Relaxed structures from a DFT study of the etch step (*N)SiF3 + HCl(g) → *NH + SiClF3(g) (HCl breaking the last Si-N back bond; once the site has reacted with 2 HF) on amorphous Si3N4 with 4.3 NH2 and 4.3 NH per nm²

They can include metastable forms, forms that only their symmetry keeps from distorting, and reference structures, such as a clean host or a free molecule. Many lattices were held, and may come from another functional. Learned potentials proposed many of the starting structures, and made any amorphous part.

A slab (3 F, 28 H, 45 N and 31 Si atoms), relaxed in r2SCAN+rVV10 with the first 39 atoms held:
107
Lattice="10.7284 0 0 0.5929 10.8538 0 0 0 22.5" pbc="T T F"
H 2.188 4.547 6
H 5.754 2.33 6.18
H 10.494 4.261 6.169
H 3.997 7.335 6.398
H 6.981 8.052 6.418
H 3.483 2.948 6.589
H 6.258 10.457 6.727
H 5.228 4.859 6.786
Si 1.007 4.577 6.898
H 1.956 8.568 7.009
H 10.335 1.802 7.179
N 3.734 6.919 7.282
Si 5.192 1.868 7.478
N 3.711 2.662 7.536
N 8.811 6.255 7.483
H 2.967 10.382 7.474
N 5.474 0.144 7.553
H 8.732 0.884 7.606
H 11.187 8.916 7.608
N 0.959 6.191 7.706
Si 7.428 7.49 7.714
N 8.138 0.096 7.828
Si 4.791 5.75 7.882
Si 2.231 7.385 7.867
N 10.335 8.554 8.019
N 1.193 3.546 8.275
Si 10.277 6.88 8.401
N 3.258 10.443 8.433
Si 10.619 2.415 8.501
N 6.178 6.616 8.522
Si 6.697 0.455 8.707
N 6.376 2.136 8.839
Si 2.889 3.427 8.774
Si 9.291 9.658 8.783
Si 8.696 4.95 8.914
N 7.897 8.588 8.904
N 9.094 3.269 8.985
N 3.942 4.813 9.137
N 2.371 7.853 9.543
Si 2.249 0.786 9.648
N 0.533 1.134 9.575
Si 3.493 9.258 9.631
Si 7.467 3.046 9.835
N 9.796 5.975 9.78
N 7.279 4.748 9.875
N 3.049 2.266 10.016
N 4.994 8.624 9.976
Si 6.659 8.916 10.054
Si 6.449 6.201 10.205
N 9.667 10.43 10.315
N 7.118 10.538 10.346
Si 3.945 5.077 10.825
Si 10.5 0.279 10.902
N 3.418 10.547 10.863
Si 1.98 7.051 11.09
N 7.102 7.565 11.074
N 5.042 6.269 11.24
N 2.313 5.336 11.288
Si 10.038 5.789 11.432
N 7.699 2.546 11.474
N 4.723 3.763 11.527
Si 8.44 10.336 11.526
Si 3.685 2.452 11.612
Si 4.722 7.918 11.575
N 0.39 7.104 11.723
N 10.496 4.147 11.781
N 0.995 9.785 11.752
N 3.067 7.957 12.122
N 10.168 1.385 12.155
Si 4.489 10.641 12.243
N 4.744 1.262 12.252
Si 9.336 2.864 12.255
H 5.147 3.994 12.425
Si 1.404 4.257 12.373
N 8.976 8.879 12.438
N 8.762 6.048 12.538
Si 10.663 8.601 12.469
N 5.428 9.225 12.467
Si 6.442 1.795 12.558
N 2.309 2.806 12.591
Si 7.928 7.519 12.557
N 7.361 0.398 12.888
Si 2.21 9.289 12.871
H 10.547 1.09 13.047
H 8.618 5.346 13.255
H 5.759 9.029 13.411
N 3.278 10.467 13.536
H 2.391 2.616 13.582
H 7.926 10.731 13.752
N 6.184 2.874 13.866
N 9.074 3.249 13.932
N 0.932 8.729 13.919
N 1.243 4.842 14.002
N 7.022 7.591 14.041
H 0.638 5.647 14.12
H 6.96 3.4 14.244
H 9.934 3.606 14.346
H 6.467 6.774 14.27
H 8.743 2.479 14.505
H 2.101 5.008 14.516
H 5.483 2.633 14.553
H 1.057 7.975 14.582
H 7.578 7.84 14.851
Si 2.386 0.327 15.002
F 0.979 1.049 15.094
F 3.45 1.472 15.289
F 3.043 10.202 16.236

A slab (3 F, 28 H, 45 N and 31 Si atoms), relaxed in r2SCAN+rVV10 with the first 39 atoms held:
107
Lattice="10.7284 0 0 0.5929 10.8538 0 0 0 22.5" pbc="T T F"
H 2.188 4.547 6
H 5.754 2.33 6.18
H 10.494 4.261 6.169
H 3.997 7.335 6.398
H 6.981 8.052 6.418
H 3.483 2.948 6.589
H 6.258 10.457 6.727
H 5.228 4.859 6.786
Si 1.007 4.577 6.898
H 1.956 8.568 7.009
H 10.335 1.802 7.179
N 3.734 6.919 7.282
Si 5.192 1.868 7.478
N 3.711 2.662 7.536
N 8.811 6.255 7.483
H 2.967 10.382 7.474
N 5.474 0.144 7.553
H 8.732 0.884 7.606
H 11.187 8.916 7.608
N 0.959 6.191 7.706
Si 7.428 7.49 7.714
N 8.138 0.096 7.828
Si 4.791 5.75 7.882
Si 2.231 7.385 7.867
N 10.335 8.554 8.019
N 1.193 3.546 8.275
Si 10.277 6.88 8.401
N 3.258 10.443 8.433
Si 10.619 2.415 8.501
N 6.178 6.616 8.522
Si 6.697 0.455 8.707
N 6.376 2.136 8.839
Si 2.889 3.427 8.774
Si 9.291 9.658 8.783
Si 8.696 4.95 8.914
N 7.897 8.588 8.904
N 9.094 3.269 8.985
N 3.942 4.813 9.137
N 2.371 7.853 9.543
Si 2.262 0.788 9.637
N 0.541 1.149 9.589
Si 3.487 9.259 9.634
Si 7.471 3.045 9.83
N 9.794 5.98 9.783
N 7.273 4.746 9.868
N 3.093 2.243 9.986
N 4.988 8.629 9.98
Si 6.655 8.911 10.05
Si 6.443 6.199 10.206
N 9.664 10.443 10.316
N 7.112 10.533 10.343
Si 3.915 5.094 10.827
Si 10.501 0.286 10.9
N 3.411 10.551 10.862
Si 1.966 7.071 11.098
N 7.098 7.563 11.07
N 5.032 6.273 11.232
N 2.287 5.362 11.272
Si 10.031 5.792 11.438
N 7.699 2.556 11.473
Si 8.428 10.337 11.518
Si 3.638 2.441 11.622
N 4.606 3.793 11.622
Si 4.713 7.921 11.58
N 11.107 7.109 11.746
N 10.497 4.153 11.782
N 0.983 9.789 11.751
N 3.056 7.978 12.128
N 4.75 1.265 12.225
N 10.231 1.417 12.168
Si 4.496 10.646 12.234
Si 9.339 2.887 12.258
Si 1.415 4.273 12.381
N 8.961 8.885 12.438
H 1.489 2.031 12.543
N 2.215 2.755 12.547
H 5.073 4.008 12.5
N 8.735 6.039 12.522
Si 10.651 8.61 12.48
N 5.427 9.226 12.472
Si 6.437 1.81 12.55
Si 7.918 7.517 12.557
N 7.389 0.425 12.883
Si 2.203 9.321 12.884
H 10.182 0.937 13.063
H 8.66 5.378 13.288
H 5.727 9.023 13.425
N 3.276 10.512 13.521
H 7.879 10.723 13.721
N 6.173 2.88 13.859
N 9.07 3.266 13.931
N 0.916 8.774 13.926
N 1.31 4.899 13.991
N 7.018 7.582 14.043
H 1.114 5.886 14.092
H 6.942 3.415 14.24
H 9.919 3.656 14.341
H 6.499 6.748 14.294
H 8.735 2.516 14.525
H 5.452 2.654 14.53
H 2.067 4.632 14.608
H 1.016 8.085 14.659
H 7.544 7.892 14.851
Si 2.474 0.421 14.986
F 1.116 1.217 15.122
F 3.645 1.447 15.276
F 3.076 10.266 16.203

A slab (3 F, 28 H, 45 N and 31 Si atoms), relaxed in r2SCAN+rVV10 with the first 39 atoms held:
107
Lattice="10.7284 0 0 0.5929 10.8538 0 0 0 22.5" pbc="T T F"
H 2.188 4.547 6
H 5.754 2.33 6.18
H 10.494 4.261 6.169
H 3.997 7.335 6.398
H 6.981 8.052 6.418
H 3.483 2.948 6.589
H 6.258 10.457 6.727
H 5.228 4.859 6.786
Si 1.007 4.577 6.898
H 1.956 8.568 7.009
H 10.335 1.802 7.179
N 3.734 6.919 7.282
Si 5.192 1.868 7.478
N 3.711 2.662 7.536
N 8.811 6.255 7.483
H 2.967 10.382 7.474
N 5.474 0.144 7.553
H 8.732 0.884 7.606
H 11.187 8.916 7.608
N 0.959 6.191 7.706
Si 7.428 7.49 7.714
N 8.138 0.096 7.828
Si 4.791 5.75 7.882
Si 2.231 7.385 7.867
N 10.335 8.554 8.019
N 1.193 3.546 8.275
Si 10.277 6.88 8.401
N 3.258 10.443 8.433
Si 10.619 2.415 8.501
N 6.178 6.616 8.522
Si 6.697 0.455 8.707
N 6.376 2.136 8.839
Si 2.889 3.427 8.774
Si 9.291 9.658 8.783
Si 8.696 4.95 8.914
N 7.897 8.588 8.904
N 9.094 3.269 8.985
N 3.942 4.813 9.137
N 2.371 7.853 9.543
Si 2.248 0.786 9.648
N 0.532 1.132 9.573
Si 3.493 9.258 9.632
Si 7.467 3.046 9.834
N 9.796 5.976 9.78
N 7.279 4.748 9.874
N 3.046 2.267 10.017
N 4.994 8.623 9.977
Si 6.659 8.916 10.054
Si 6.45 6.201 10.205
N 9.666 10.431 10.315
N 7.117 10.539 10.346
Si 3.945 5.078 10.825
Si 10.497 0.279 10.901
N 3.418 10.548 10.863
Si 1.98 7.051 11.09
N 7.103 7.565 11.074
N 5.043 6.269 11.24
N 2.313 5.337 11.288
Si 10.038 5.788 11.432
N 7.698 2.546 11.474
N 4.722 3.764 11.528
Si 8.438 10.336 11.527
Si 3.683 2.453 11.612
Si 4.723 7.918 11.577
N 0.389 7.104 11.724
N 0.997 9.785 11.749
N 10.496 4.146 11.781
N 3.068 7.957 12.121
N 10.157 1.382 12.155
Si 4.489 10.642 12.243
N 4.742 1.263 12.252
Si 9.333 2.864 12.255
H 5.146 3.995 12.426
Si 1.404 4.26 12.374
N 8.977 8.88 12.438
N 8.76 6.046 12.535
Si 10.664 8.603 12.468
N 5.428 9.225 12.468
Si 6.44 1.795 12.558
N 2.309 2.807 12.597
Si 7.93 7.519 12.557
N 7.352 0.395 12.887
Si 2.21 9.289 12.87
H 10.627 1.141 13.019
H 8.622 5.347 13.257
H 5.753 9.03 13.414
N 3.278 10.468 13.536
H 2.423 2.646 13.591
H 7.945 10.743 13.76
N 6.184 2.874 13.867
N 9.073 3.253 13.931
N 0.933 8.73 13.917
N 1.234 4.851 14
N 7.029 7.591 14.044
H 0.624 5.653 14.105
H 6.963 3.399 14.242
H 9.934 3.613 14.344
H 6.501 6.762 14.292
H 8.748 2.481 14.504
H 2.085 5.026 14.522
H 5.487 2.632 14.557
H 1.058 7.977 14.581
H 7.579 7.874 14.846
Si 2.373 0.34 14.994
F 0.97 1.073 15.067
F 3.442 1.479 15.287
F 3.007 10.223 16.235

A slab (3 F, 28 H, 45 N and 31 Si atoms), relaxed in r2SCAN+rVV10 with the first 39 atoms held:
107
Lattice="10.7284 0 0 0.5929 10.8538 0 0 0 25" pbc="T T F"
H 2.188 4.547 6
H 5.754 2.33 6.18
H 10.494 4.261 6.169
H 3.997 7.335 6.398
H 6.981 8.052 6.418
H 3.483 2.948 6.589
H 6.258 10.457 6.727
H 5.228 4.859 6.786
Si 1.007 4.577 6.898
H 1.956 8.568 7.009
H 10.335 1.802 7.179
N 3.734 6.919 7.282
Si 5.192 1.868 7.478
N 3.711 2.662 7.536
N 8.811 6.255 7.483
H 2.967 10.382 7.474
N 5.474 0.144 7.553
H 8.732 0.884 7.606
H 11.187 8.916 7.608
N 0.959 6.191 7.706
Si 7.428 7.49 7.714
N 8.138 0.096 7.828
Si 4.791 5.75 7.882
Si 2.231 7.385 7.867
N 10.335 8.554 8.019
N 1.193 3.546 8.275
Si 10.277 6.88 8.401
N 3.258 10.443 8.433
Si 10.619 2.415 8.501
N 6.178 6.616 8.522
Si 6.697 0.455 8.707
N 6.376 2.136 8.839
Si 2.889 3.427 8.774
Si 9.291 9.658 8.783
Si 8.696 4.95 8.914
N 7.897 8.588 8.904
N 9.094 3.269 8.985
N 3.942 4.813 9.137
N 2.371 7.853 9.543
Si 2.262 0.788 9.637
N 0.54 1.149 9.588
Si 3.487 9.259 9.634
Si 7.471 3.045 9.83
N 9.794 5.98 9.782
N 7.272 4.746 9.867
N 3.092 2.243 9.986
N 4.988 8.628 9.981
Si 6.655 8.911 10.05
Si 6.443 6.199 10.206
N 9.663 10.442 10.315
N 7.111 10.533 10.343
Si 3.916 5.094 10.827
Si 10.501 0.284 10.899
N 3.41 10.551 10.863
Si 1.965 7.07 11.097
N 7.098 7.564 11.07
N 5.032 6.272 11.234
N 2.286 5.361 11.269
Si 10.031 5.791 11.437
N 7.698 2.556 11.472
Si 8.427 10.336 11.518
Si 3.637 2.441 11.622
N 4.607 3.793 11.621
Si 4.713 7.921 11.581
N 11.107 7.109 11.744
N 0.982 9.787 11.748
N 10.497 4.153 11.782
N 3.056 7.978 12.127
N 4.748 1.265 12.225
N 10.23 1.416 12.166
Si 4.494 10.647 12.237
Si 9.338 2.886 12.257
Si 1.415 4.274 12.38
N 8.961 8.885 12.438
Si 6.436 1.809 12.55
H 1.488 2.033 12.54
N 2.215 2.755 12.546
H 5.073 4.007 12.5
N 8.733 6.037 12.519
Si 10.65 8.61 12.479
N 5.425 9.226 12.476
Si 7.919 7.516 12.556
N 7.388 0.424 12.882
Si 2.203 9.319 12.881
H 10.184 0.938 13.061
H 8.664 5.379 13.288
H 5.726 9.026 13.428
N 3.272 10.513 13.521
H 7.889 10.728 13.725
N 6.173 2.879 13.86
N 9.071 3.264 13.931
N 0.915 8.775 13.924
N 1.312 4.898 13.99
N 7.025 7.586 14.045
H 1.113 5.885 14.094
H 6.942 3.413 14.241
H 9.922 3.65 14.341
H 6.51 6.751 14.304
H 8.734 2.514 14.524
H 5.453 2.654 14.531
H 2.069 4.631 14.607
H 1.015 8.088 14.66
H 7.564 7.895 14.845
Si 2.43 0.433 14.975
F 1.066 1.227 15.07
F 3.59 1.462 15.291
F 2.995 10.286 16.197
